Relaxed surfaces of B4Pt19Ag6Au5 (P31m)

Miller indices refer to the conventional cell with roughly a = 4.9 Å, c = 24.8 Å. A slab's termination, or an adsorbate's site, needn't be the most stable one. Unless it was free, the lattice is the bulk crystal's, which may come from another functional.

A (0001) slab (6 Ag, 5 Au, 4 B and 19 Pt atoms), relaxed in RPBE with the first 19 atoms held:
34
Lattice="4.9423 0 0 -2.4712 4.2802 0 0 0 37.2085" pbc="T T F"
Au 1.64 0 5.931
Au -0.82 1.42 5.931
Au 1.651 2.86 5.931
Pt 3.291 0 8.454
Pt 0.826 1.43 8.454
Pt -1.646 2.85 8.454
B 2.471 1.427 9.889
B 0 2.853 9.889
Pt 3.3 0 11.323
Pt 0.821 1.423 11.323
Pt -1.65 2.858 11.323
Pt 1.637 0 13.8
Pt -0.819 1.418 13.8
Pt 1.652 2.862 13.8
B 2.471 1.427 15.238
B 0 2.853 15.238
Pt 1.651 0 16.669
Pt -0.825 1.43 16.669
Pt 1.646 2.85 16.669
Pt 3.301 0 19.078
Pt 0.821 1.422 19.078
Pt -1.65 2.858 19.078
Ag 0 0 21.475
Ag 2.471 1.427 21.48
Ag 0 2.853 21.48
Pt 1.647 0 23.887
Pt -0.824 1.427 23.887
Pt 1.648 2.854 23.887
Ag 3.296 0 26.284
Ag 0.823 1.425 26.284
Ag -1.648 2.855 26.284
Pt 0 0 28.646
Au 2.471 1.427 28.791
Au 0 2.853 28.791

A (0001) slab with C added as an adsorbate (18 Ag, 15 Au, 12 B, 1 C and 57 Pt atoms), relaxed in RPBE with the first 57 atoms held:
103
Lattice="0 8.5604 0 -7.4135 4.2802 0 0 0 37.2085" pbc="T T F"
Au -0.82 1.42 5.931
Au -3.291 2.86 5.931
Au -5.774 4.28 5.931
Au -0.831 4.28 5.931
Au -3.291 5.7 5.931
Au -5.762 7.14 5.931
Au -0.82 7.14 5.931
Au -3.302 8.56 5.931
Au -5.762 9.981 5.931
Pt -1.646 2.85 8.454
Pt -4.122 4.28 8.454
Pt -6.588 5.71 8.454
Pt -1.646 5.71 8.454
Pt -4.117 7.13 8.454
Pt -6.594 8.56 8.454
Pt -1.651 8.56 8.454
Pt -4.117 9.99 8.454
Pt -6.588 11.411 8.454
B -2.471 1.427 9.889
B -4.942 2.853 9.889
B 0 2.853 9.889
B -4.942 5.707 9.889
B 0 5.707 9.889
B -2.471 7.134 9.889
Pt -1.65 2.858 11.323
Pt -4.114 4.28 11.323
Pt -6.592 5.703 11.323
Pt -1.65 5.703 11.323
Pt -4.121 7.138 11.323
Pt -6.585 8.56 11.323
Pt -1.643 8.56 11.323
Pt -4.121 9.983 11.323
Pt -6.592 11.418 11.323
Pt -0.819 1.418 13.8
Pt -3.29 2.862 13.8
Pt -5.776 4.28 13.8
Pt -0.834 4.28 13.8
Pt -3.29 5.698 13.8
Pt -5.761 7.142 13.8
Pt -0.819 7.142 13.8
Pt -3.305 8.56 13.8
Pt -5.761 9.978 13.8
B -2.471 1.427 15.238
B -4.942 2.853 15.238
B 0 2.853 15.238
B -4.942 5.707 15.238
B 0 5.707 15.238
B -2.471 7.134 15.238
Pt -0.825 1.43 16.669
Pt -3.297 2.85 16.669
Pt -5.763 4.28 16.669
Pt -0.82 4.28 16.669
Pt -3.297 5.71 16.669
Pt -5.768 7.131 16.669
Pt -0.825 7.131 16.669
Pt -3.291 8.56 16.669
Pt -5.768 9.99 16.669
Pt -1.649 2.859 19.085
Pt -4.112 4.28 19.083
Pt -6.593 5.704 19.083
Pt -1.649 5.702 19.085
Pt -4.12 7.138 19.083
Pt -6.586 8.56 19.085
Pt -1.643 8.56 19.082
Pt -4.12 9.982 19.083
Pt -6.593 11.417 19.083
Ag -2.47 1.427 21.484
Ag 0 2.854 21.488
Ag -2.469 4.28 21.484
Ag -4.943 5.708 21.481
Ag 0 5.707 21.488
Ag -2.47 7.134 21.484
Ag -4.942 8.56 21.482
Ag -0.002 8.56 21.478
Ag -4.943 11.413 21.481
Pt -0.823 1.429 23.902
Pt -3.298 2.851 23.893
Pt -5.769 4.28 23.893
Pt -0.82 4.28 23.905
Pt -3.298 5.709 23.893
Pt -5.766 7.133 23.901
Pt -0.823 7.132 23.902
Pt -3.292 8.56 23.894
Pt -5.766 9.988 23.901
Ag -1.648 2.863 26.315
Ag -4.119 4.28 26.282
Ag -6.586 5.718 26.307
Ag -1.648 5.698 26.315
Ag -4.115 7.135 26.293
Ag -6.593 8.56 26.331
Ag -1.633 8.56 26.289
Ag -4.115 9.986 26.293
Ag -6.586 11.402 26.307
Pt -7.356 4.28 28.65
Pt -4.917 8.56 28.661
Au -4.899 2.857 28.817
Pt -2.534 4.28 28.772
Au -4.899 5.703 28.817
Au -2.445 7.166 28.796
Au -2.445 9.955 28.796
Au -7.299 7.007 28.996
Au -7.299 10.113 28.996
C -0.956 4.28 29.734

A (0001) slab with C added as an adsorbate (18 Ag, 15 Au, 12 B, 1 C and 57 Pt atoms), relaxed in RPBE with the first 57 atoms held:
103
Lattice="0 8.5604 0 -7.4135 4.2802 0 0 0 37.2085" pbc="T T F"
Au -0.82 1.42 5.931
Au -3.291 2.86 5.931
Au -5.774 4.28 5.931
Au -0.831 4.28 5.931
Au -3.291 5.7 5.931
Au -5.762 7.14 5.931
Au -0.82 7.14 5.931
Au -3.302 8.56 5.931
Au -5.762 9.981 5.931
Pt -1.646 2.85 8.454
Pt -4.122 4.28 8.454
Pt -6.588 5.71 8.454
Pt -1.646 5.71 8.454
Pt -4.117 7.13 8.454
Pt -6.594 8.56 8.454
Pt -1.651 8.56 8.454
Pt -4.117 9.99 8.454
Pt -6.588 11.411 8.454
B -2.471 1.427 9.889
B -4.942 2.853 9.889
B 0 2.853 9.889
B -4.942 5.707 9.889
B 0 5.707 9.889
B -2.471 7.134 9.889
Pt -1.65 2.858 11.323
Pt -4.114 4.28 11.323
Pt -6.592 5.703 11.323
Pt -1.65 5.703 11.323
Pt -4.121 7.138 11.323
Pt -6.585 8.56 11.323
Pt -1.643 8.56 11.323
Pt -4.121 9.983 11.323
Pt -6.592 11.418 11.323
Pt -0.819 1.418 13.8
Pt -3.29 2.862 13.8
Pt -5.776 4.28 13.8
Pt -0.834 4.28 13.8
Pt -3.29 5.698 13.8
Pt -5.761 7.142 13.8
Pt -0.819 7.142 13.8
Pt -3.305 8.56 13.8
Pt -5.761 9.978 13.8
B -2.471 1.427 15.238
B -4.942 2.853 15.238
B 0 2.853 15.238
B -4.942 5.707 15.238
B 0 5.707 15.238
B -2.471 7.134 15.238
Pt -0.825 1.43 16.669
Pt -3.297 2.85 16.669
Pt -5.763 4.28 16.669
Pt -0.82 4.28 16.669
Pt -3.297 5.71 16.669
Pt -5.768 7.131 16.669
Pt -0.825 7.131 16.669
Pt -3.291 8.56 16.669
Pt -5.768 9.99 16.669
Pt -1.648 2.858 19.084
Pt -4.114 4.282 19.084
Pt -6.592 5.704 19.083
Pt -1.65 5.703 19.083
Pt -4.121 7.137 19.083
Pt -6.586 8.56 19.083
Pt -1.64 8.561 19.083
Pt -4.12 9.984 19.082
Pt -6.593 11.42 19.083
Ag -2.471 1.429 21.483
Ag -4.941 2.854 21.483
Ag -7.412 4.283 21.482
Ag -2.47 4.281 21.482
Ag -4.943 5.709 21.488
Ag -7.411 7.135 21.488
Ag -2.471 7.135 21.481
Ag -4.942 8.561 21.478
Ag -7.413 9.988 21.481
Pt -0.824 1.432 23.898
Pt -3.294 2.856 23.899
Pt -5.761 4.282 23.898
Pt -0.82 4.282 23.898
Pt -3.295 5.711 23.898
Pt -5.765 7.136 23.908
Pt -0.824 7.134 23.888
Pt -3.295 8.56 23.896
Pt -5.766 9.987 23.896
Ag -1.639 2.854 26.308
Ag -4.123 4.287 26.308
Ag -6.593 5.701 26.317
Ag -1.643 5.714 26.292
Ag -4.124 7.126 26.319
Ag -6.594 8.552 26.319
Ag -1.645 8.561 26.29
Ag -4.122 9.981 26.283
Ag -6.59 11.416 26.29
Pt -2.457 4.304 28.653
Pt -4.949 8.55 28.669
Pt -0.062 8.454 28.743
Au -2.473 7.136 28.833
Au -7.41 9.986 28.833
Au -2.503 9.995 28.794
Au -4.92 11.391 28.794
Au -0.076 2.985 29.016
Au -4.791 5.707 29.016
C -6.686 5.541 29.697

A (0001) slab with CH3 added as an adsorbate (18 Ag, 15 Au, 12 B, 1 C, 3 H and 57 Pt atoms), relaxed in RPBE with the first 57 atoms held:
106
Lattice="0 8.5604 0 -7.4135 4.2802 0 0 0 37.2085" pbc="T T F"
Au -0.82 1.42 5.931
Au -3.291 2.86 5.931
Au -5.774 4.28 5.931
Au -0.831 4.28 5.931
Au -3.291 5.7 5.931
Au -5.762 7.14 5.931
Au -0.82 7.14 5.931
Au -3.302 8.56 5.931
Au -5.762 9.981 5.931
Pt -1.646 2.85 8.454
Pt -4.122 4.28 8.454
Pt -6.588 5.71 8.454
Pt -1.646 5.71 8.454
Pt -4.117 7.13 8.454
Pt -6.594 8.56 8.454
Pt -1.651 8.56 8.454
Pt -4.117 9.99 8.454
Pt -6.588 11.411 8.454
B -2.471 1.427 9.889
B -4.942 2.853 9.889
B 0 2.853 9.889
B -4.942 5.707 9.889
B 0 5.707 9.889
B -2.471 7.134 9.889
Pt -1.65 2.858 11.323
Pt -4.114 4.28 11.323
Pt -6.592 5.703 11.323
Pt -1.65 5.703 11.323
Pt -4.121 7.138 11.323
Pt -6.585 8.56 11.323
Pt -1.643 8.56 11.323
Pt -4.121 9.983 11.323
Pt -6.592 11.418 11.323
Pt -0.819 1.418 13.8
Pt -3.29 2.862 13.8
Pt -5.776 4.28 13.8
Pt -0.834 4.28 13.8
Pt -3.29 5.698 13.8
Pt -5.761 7.142 13.8
Pt -0.819 7.142 13.8
Pt -3.305 8.56 13.8
Pt -5.761 9.978 13.8
B -2.471 1.427 15.238
B -4.942 2.853 15.238
B 0 2.853 15.238
B -4.942 5.707 15.238
B 0 5.707 15.238
B -2.471 7.134 15.238
Pt -0.825 1.43 16.669
Pt -3.297 2.85 16.669
Pt -5.763 4.28 16.669
Pt -0.82 4.28 16.669
Pt -3.297 5.71 16.669
Pt -5.768 7.131 16.669
Pt -0.825 7.131 16.669
Pt -3.291 8.56 16.669
Pt -5.768 9.99 16.669
Pt -1.65 2.848 19.084
Pt -4.115 4.271 19.084
Pt -6.593 5.694 19.084
Pt -1.65 5.694 19.084
Pt -4.122 7.129 19.084
Pt -6.585 8.551 19.084
Pt -1.644 8.551 19.084
Pt -4.122 9.974 19.084
Pt -6.593 11.409 19.084
Ag -0.001 2.838 21.485
Ag -2.472 4.265 21.479
Ag -4.944 5.691 21.485
Ag -0.001 5.692 21.485
Ag -2.472 7.119 21.485
Ag -4.943 8.545 21.478
Ag -0.001 8.545 21.482
Ag -2.472 9.971 21.485
Ag -4.944 11.398 21.485
Pt -0.825 1.405 23.902
Pt -3.297 2.831 23.896
Pt -5.768 4.259 23.902
Pt -0.824 4.259 23.896
Pt -3.297 5.687 23.896
Pt -5.767 7.112 23.901
Pt -0.825 7.113 23.902
Pt -3.296 8.539 23.901
Pt -5.767 9.966 23.901
Ag -1.647 2.826 26.291
Ag -4.123 4.255 26.291
Ag -6.6 5.667 26.319
Ag -1.647 5.685 26.291
Ag -4.12 7.11 26.293
Ag -6.59 8.536 26.293
Ag -1.631 8.536 26.319
Ag -4.12 9.962 26.294
Ag -6.6 11.405 26.319
Pt -2.473 4.253 28.668
Pt -4.944 8.533 28.672
Au -0.001 2.834 28.822
Au -4.937 5.683 28.823
Au -0.001 5.671 28.823
Au -2.48 7.102 28.823
Au -2.479 9.963 28.823
Au -4.937 11.382 28.823
Pt -0.001 8.533 29.012
C -0.001 8.532 31.106
H -0.505 0.881 31.455
H -6.376 4.234 31.455
H -0.537 7.641 31.455

A (0001) slab with CH3 added as an adsorbate (18 Ag, 15 Au, 12 B, 1 C, 3 H and 57 Pt atoms), relaxed in RPBE with the first 57 atoms held:
106
Lattice="0 8.5604 0 -7.4135 4.2802 0 0 0 37.2085" pbc="T T F"
Au -0.82 1.42 5.931
Au -3.291 2.86 5.931
Au -5.774 4.28 5.931
Au -0.831 4.28 5.931
Au -3.291 5.7 5.931
Au -5.762 7.14 5.931
Au -0.82 7.14 5.931
Au -3.302 8.56 5.931
Au -5.762 9.981 5.931
Pt -1.646 2.85 8.454
Pt -4.122 4.28 8.454
Pt -6.588 5.71 8.454
Pt -1.646 5.71 8.454
Pt -4.117 7.13 8.454
Pt -6.594 8.56 8.454
Pt -1.651 8.56 8.454
Pt -4.117 9.99 8.454
Pt -6.588 11.411 8.454
B -2.471 1.427 9.889
B -4.942 2.853 9.889
B 0 2.853 9.889
B -4.942 5.707 9.889
B 0 5.707 9.889
B -2.471 7.134 9.889
Pt -1.65 2.858 11.323
Pt -4.114 4.28 11.323
Pt -6.592 5.703 11.323
Pt -1.65 5.703 11.323
Pt -4.121 7.138 11.323
Pt -6.585 8.56 11.323
Pt -1.643 8.56 11.323
Pt -4.121 9.983 11.323
Pt -6.592 11.418 11.323
Pt -0.819 1.418 13.8
Pt -3.29 2.862 13.8
Pt -5.776 4.28 13.8
Pt -0.834 4.28 13.8
Pt -3.29 5.698 13.8
Pt -5.761 7.142 13.8
Pt -0.819 7.142 13.8
Pt -3.305 8.56 13.8
Pt -5.761 9.978 13.8
B -2.471 1.427 15.238
B -4.942 2.853 15.238
B 0 2.853 15.238
B -4.942 5.707 15.238
B 0 5.707 15.238
B -2.471 7.134 15.238
Pt -0.825 1.43 16.669
Pt -3.297 2.85 16.669
Pt -5.763 4.28 16.669
Pt -0.82 4.28 16.669
Pt -3.297 5.71 16.669
Pt -5.768 7.131 16.669
Pt -0.825 7.131 16.669
Pt -3.291 8.56 16.669
Pt -5.768 9.99 16.669
Pt -1.65 2.857 19.085
Pt -4.114 4.28 19.083
Pt -6.592 5.703 19.085
Pt -1.649 5.702 19.084
Pt -4.122 7.137 19.084
Pt -6.585 8.56 19.085
Pt -1.643 8.561 19.084
Pt -4.121 9.983 19.083
Pt -6.592 11.418 19.083
Ag -2.472 1.427 21.484
Ag -4.942 2.853 21.483
Ag 0 2.853 21.484
Ag -7.412 4.28 21.482
Ag -2.472 4.28 21.482
Ag -4.942 5.706 21.484
Ag 0.001 5.707 21.484
Ag -2.471 7.134 21.481
Ag -4.942 8.562 21.482
Pt -0.823 1.43 23.897
Pt -3.296 2.851 23.905
Pt -5.763 4.28 23.905
Pt -0.822 4.278 23.897
Pt -3.296 5.709 23.895
Pt -5.769 7.133 23.897
Pt -0.825 7.132 23.895
Pt -3.293 8.56 23.895
Pt -5.767 9.99 23.905
Ag -1.63 2.85 26.32
Ag -4.115 4.28 26.298
Ag -6.595 5.724 26.32
Ag -1.648 5.703 26.288
Ag -4.122 7.136 26.288
Ag -6.602 8.547 26.32
Ag -1.644 8.562 26.288
Ag -4.121 9.984 26.298
Ag -6.591 11.417 26.298
Pt -2.472 4.283 28.666
Pt -4.939 8.56 28.666
Pt -0.002 8.558 28.666
Au -4.942 2.853 28.822
Au -4.936 5.704 28.808
Au -0.001 5.713 28.808
Au -2.471 7.134 28.817
Au -2.476 9.983 28.808
Au 0 2.853 29.162
C 0 2.853 31.311
H -0.016 1.807 31.627
H -0.898 3.39 31.627
H -6.5 7.643 31.627

A (0001) slab with CH3 added as an adsorbate (18 Ag, 15 Au, 12 B, 1 C, 3 H and 57 Pt atoms), relaxed in RPBE with the first 45 atoms held:
106
Lattice="0 8.5604 0 -7.4135 4.2802 0 0 0 37.2085" pbc="T T F"
Au -2.471 1.427 5.918
Au -4.942 2.853 5.918
Au 0 2.853 5.918
Au -4.942 5.707 5.918
Au 0 5.707 5.918
Au -2.471 7.134 5.918
Pt 0 0 6.063
Pt -2.471 4.28 6.063
Pt -4.942 8.56 6.063
Ag -1.648 2.855 8.425
Ag -4.117 4.28 8.425
Ag -6.591 5.706 8.425
Ag -1.648 5.706 8.425
Ag -4.119 7.135 8.425
Ag -6.588 8.56 8.425
Ag -1.646 8.56 8.425
Ag -4.119 9.986 8.425
Ag -6.591 11.415 8.425
Pt -0.824 1.427 10.822
Pt -3.295 2.854 10.822
Pt -5.766 4.28 10.822
Pt -0.824 4.28 10.822
Pt -3.295 5.707 10.822
Pt -5.766 7.134 10.822
Pt -0.824 7.134 10.822
Pt -3.295 8.56 10.822
Pt -5.766 9.987 10.822
Ag 0 0 13.234
Ag -2.471 1.427 13.229
Ag -4.942 2.853 13.229
Ag 0 2.853 13.229
Ag -2.471 4.28 13.234
Ag -4.942 5.707 13.229
Ag 0 5.707 13.229
Ag -2.471 7.134 13.229
Ag -4.942 8.56 13.234
Pt -1.65 2.858 15.631
Pt -4.113 4.28 15.631
Pt -6.593 5.702 15.631
Pt -1.65 5.702 15.631
Pt -4.121 7.139 15.631
Pt -6.584 8.56 15.631
Pt -1.642 8.56 15.631
Pt -4.121 9.982 15.631
Pt -6.593 11.419 15.631
Pt -0.827 1.427 18.045
Pt -3.295 2.851 18.045
Pt -5.765 4.282 18.044
Pt -0.823 4.28 18.049
Pt -3.297 5.708 18.044
Pt -5.767 7.131 18.044
Pt -0.825 7.13 18.044
Pt -3.295 8.561 18.048
Pt -5.769 9.988 18.045
B -2.469 1.425 19.478
B -4.942 2.853 19.485
B 0 2.853 19.485
B -4.941 5.708 19.477
B 0.001 5.708 19.478
B -2.471 7.134 19.485
Pt -0.818 1.43 20.926
Pt -3.295 2.857 20.924
Pt -5.763 4.274 20.923
Pt -0.824 4.279 20.927
Pt -3.291 5.709 20.925
Pt -5.769 7.137 20.925
Pt -0.827 7.139 20.924
Pt -3.294 8.558 20.928
Pt -5.762 9.989 20.926
Pt -1.633 2.841 23.392
Pt -4.106 4.266 23.385
Pt -6.58 5.687 23.388
Pt -1.643 5.696 23.389
Pt -4.113 7.119 23.387
Pt -6.581 8.54 23.392
Pt -1.634 8.547 23.389
Pt -4.115 9.978 23.385
Pt -6.582 11.399 23.387
B -7.388 4.272 24.848
B -2.467 4.268 24.836
B -4.93 8.549 24.83
B -7.403 9.978 24.847
B -2.467 9.972 24.841
B -4.948 5.68 24.857
Pt -1.647 5.709 26.25
Pt -1.637 2.842 26.254
Pt -4.125 4.265 26.273
Pt -6.573 5.678 26.311
Pt -4.12 7.118 26.254
Pt -6.584 8.548 26.254
Pt -1.634 8.553 26.256
Pt -4.119 9.988 26.251
Pt -6.573 11.414 26.277
Au -3.348 2.884 28.746
Au -3.324 5.746 28.739
Au -5.791 10.032 28.748
Au -0.866 1.475 28.764
Au -0.852 4.306 28.765
Au -5.809 7.176 28.767
Au -0.867 7.162 28.75
Au -3.321 8.582 28.775
Au -5.816 4.333 29.154
C -5.823 4.322 31.289
H -4.783 4.415 31.613
H -6.424 5.171 31.625
H -6.258 11.932 31.611

A (0001) slab (18 Ag, 15 Au, 12 B and 57 Pt atoms), relaxed in RPBE with the first 57 atoms held:
102
Lattice="0 8.5604 0 -7.4135 4.2802 0 0 0 37.2085" pbc="T T F"
Au -0.82 1.42 5.931
Au -3.291 2.86 5.931
Au -5.774 4.28 5.931
Au -0.831 4.28 5.931
Au -3.291 5.7 5.931
Au -5.762 7.14 5.931
Au -0.82 7.14 5.931
Au -3.302 8.56 5.931
Au -5.762 9.981 5.931
Pt -1.646 2.85 8.454
Pt -4.122 4.28 8.454
Pt -6.588 5.71 8.454
Pt -1.646 5.71 8.454
Pt -4.117 7.13 8.454
Pt -6.594 8.56 8.454
Pt -1.651 8.56 8.454
Pt -4.117 9.99 8.454
Pt -6.588 11.411 8.454
B -2.471 1.427 9.889
B -4.942 2.853 9.889
B 0 2.853 9.889
B -4.942 5.707 9.889
B 0 5.707 9.889
B -2.471 7.134 9.889
Pt -1.65 2.858 11.323
Pt -4.114 4.28 11.323
Pt -6.592 5.703 11.323
Pt -1.65 5.703 11.323
Pt -4.121 7.138 11.323
Pt -6.585 8.56 11.323
Pt -1.643 8.56 11.323
Pt -4.121 9.983 11.323
Pt -6.592 11.418 11.323
Pt -0.819 1.418 13.8
Pt -3.29 2.862 13.8
Pt -5.776 4.28 13.8
Pt -0.834 4.28 13.8
Pt -3.29 5.698 13.8
Pt -5.761 7.142 13.8
Pt -0.819 7.142 13.8
Pt -3.305 8.56 13.8
Pt -5.761 9.978 13.8
B -2.471 1.427 15.238
B -4.942 2.853 15.238
B 0 2.853 15.238
B -4.942 5.707 15.238
B 0 5.707 15.238
B -2.471 7.134 15.238
Pt -0.825 1.43 16.669
Pt -3.297 2.85 16.669
Pt -5.763 4.28 16.669
Pt -0.82 4.28 16.669
Pt -3.297 5.71 16.669
Pt -5.768 7.131 16.669
Pt -0.825 7.131 16.669
Pt -3.291 8.56 16.669
Pt -5.768 9.99 16.669
Pt -1.65 2.857 19.085
Pt -4.114 4.28 19.085
Pt -6.592 5.703 19.085
Pt -1.65 5.703 19.085
Pt -4.121 7.137 19.085
Pt -6.586 8.56 19.085
Pt -1.643 8.56 19.085
Pt -4.121 9.983 19.085
Pt -6.592 11.417 19.085
Ag -2.471 1.426 21.487
Ag -4.942 2.853 21.487
Ag 0 2.853 21.487
Ag -2.471 4.279 21.484
Ag -4.942 5.706 21.487
Ag 0 5.706 21.487
Ag -2.471 7.133 21.487
Ag -4.942 8.56 21.484
Ag 0 8.56 21.485
Pt -0.825 1.428 23.904
Pt -3.296 2.85 23.904
Pt -5.763 4.279 23.904
Pt -0.821 4.279 23.904
Pt -3.296 5.708 23.904
Pt -5.767 7.131 23.904
Pt -0.825 7.13 23.903
Pt -3.293 8.559 23.904
Pt -5.767 9.988 23.904
Ag -1.649 2.854 26.305
Ag -4.117 4.279 26.305
Ag -6.591 5.705 26.304
Ag -1.648 5.704 26.305
Ag -4.12 7.134 26.305
Ag -6.588 8.559 26.305
Ag -1.646 8.559 26.304
Ag -4.12 9.985 26.305
Ag -6.591 11.414 26.304
Pt -2.471 4.279 28.695
Pt -4.943 8.559 28.696
Pt 0 8.559 28.69
Au 0 2.852 28.845
Au -4.943 5.705 28.845
Au 0 5.705 28.845
Au -2.471 7.132 28.845
Au -2.471 9.986 28.845
Au -4.943 11.412 28.845
